Relaxed surfaces of Cu3Ag (P4/nmm)

Miller indices refer to the conventional cell with roughly a = 2.7 Å, c = 14.3 Å. A slab's termination, or an adsorbate's site, needn't be the most stable one. Unless it was free, the lattice is the bulk crystal's, which may come from another functional.

A (001) slab with H2O added as an adsorbate (Ag10Cu30H2O), relaxed in r2SCAN with the first 20 atoms held:
43
Lattice="2.7464 5.4929 0 -5.4929 2.7464 0 0 0 25.8992" pbc="T T F"
Ag -3.433 2.06 5.969
Ag -0.687 2.06 5.969
Ag -3.433 4.806 5.969
Ag -0.687 4.806 5.969
Ag 2.06 4.806 5.969
Cu -4.806 3.433 7.836
Cu -2.06 3.433 7.836
Cu 0.687 3.433 7.836
Cu -2.06 6.179 7.836
Cu 0.687 6.179 7.836
Cu -3.433 2.06 9.393
Cu -0.687 2.06 9.393
Cu -3.433 4.806 9.393
Cu -0.687 4.806 9.393
Cu 2.06 4.806 9.393
Cu -4.806 3.433 10.931
Cu -2.06 3.433 10.931
Cu 0.687 3.433 10.931
Cu -2.06 6.179 10.931
Cu 0.687 6.179 10.931
Cu -3.432 2.06 12.466
Cu -0.689 2.062 12.464
Cu -3.434 4.802 12.464
Cu -0.687 4.809 12.462
Cu 2.063 4.807 12.461
Cu -4.812 3.429 14.005
Cu -2.064 3.441 14.008
Cu 0.686 3.436 13.984
Cu -2.058 6.173 13.999
Cu 0.696 6.181 14.002
Cu -3.436 2.053 15.538
Cu -0.665 2.079 15.555
Cu -3.455 4.832 15.559
Cu -0.666 4.795 15.556
Cu 2.045 4.783 15.562
Ag -4.809 3.421 17.404
Ag -2.075 3.439 17.385
Ag -2.043 6.175 17.421
Ag 0.695 6.195 17.404
Ag 0.698 3.437 17.508
H -0.415 2.592 20.041
O 0.12 3.395 20.067
H -0.528 4.111 20.067

A (001) slab with NH3 added as an adsorbate (Ag10Cu30H3N), relaxed in r2SCAN with the first 20 atoms held:
44
Lattice="2.7464 5.4929 0 -5.4929 2.7464 0 0 0 25.8992" pbc="T T F"
Ag -3.433 2.06 5.969
Ag -0.687 2.06 5.969
Ag -3.433 4.806 5.969
Ag -0.687 4.806 5.969
Ag 2.06 4.806 5.969
Cu -4.806 3.433 7.836
Cu -2.06 3.433 7.836
Cu 0.687 3.433 7.836
Cu -2.06 6.179 7.836
Cu 0.687 6.179 7.836
Cu -3.433 2.06 9.393
Cu -0.687 2.06 9.393
Cu -3.433 4.806 9.393
Cu -0.687 4.806 9.393
Cu 2.06 4.806 9.393
Cu -4.806 3.433 10.931
Cu -2.06 3.433 10.931
Cu 0.687 3.433 10.931
Cu -2.06 6.179 10.931
Cu 0.687 6.179 10.931
Cu -3.434 2.056 12.464
Cu -0.686 2.064 12.464
Cu -3.429 4.806 12.464
Cu -0.687 4.807 12.468
Cu 2.056 4.808 12.464
Cu -4.806 3.434 13.981
Cu -2.055 3.424 14.007
Cu 0.697 3.439 14.007
Cu -2.07 6.176 14.007
Cu 0.682 6.191 14.007
Cu -0.687 4.808 15.536
Cu -0.657 2.036 15.562
Cu -3.463 2.088 15.563
Cu -3.459 4.779 15.563
Cu 2.086 4.837 15.562
Ag -2.037 3.428 17.402
Ag 0.695 3.459 17.4
Ag -2.067 6.16 17.401
Ag 0.664 6.19 17.399
Ag -4.804 3.438 17.543
N -4.866 3.413 19.969
H 0.417 1.588 20.333
H -3.978 3.107 20.347
H 2.652 5.517 20.275
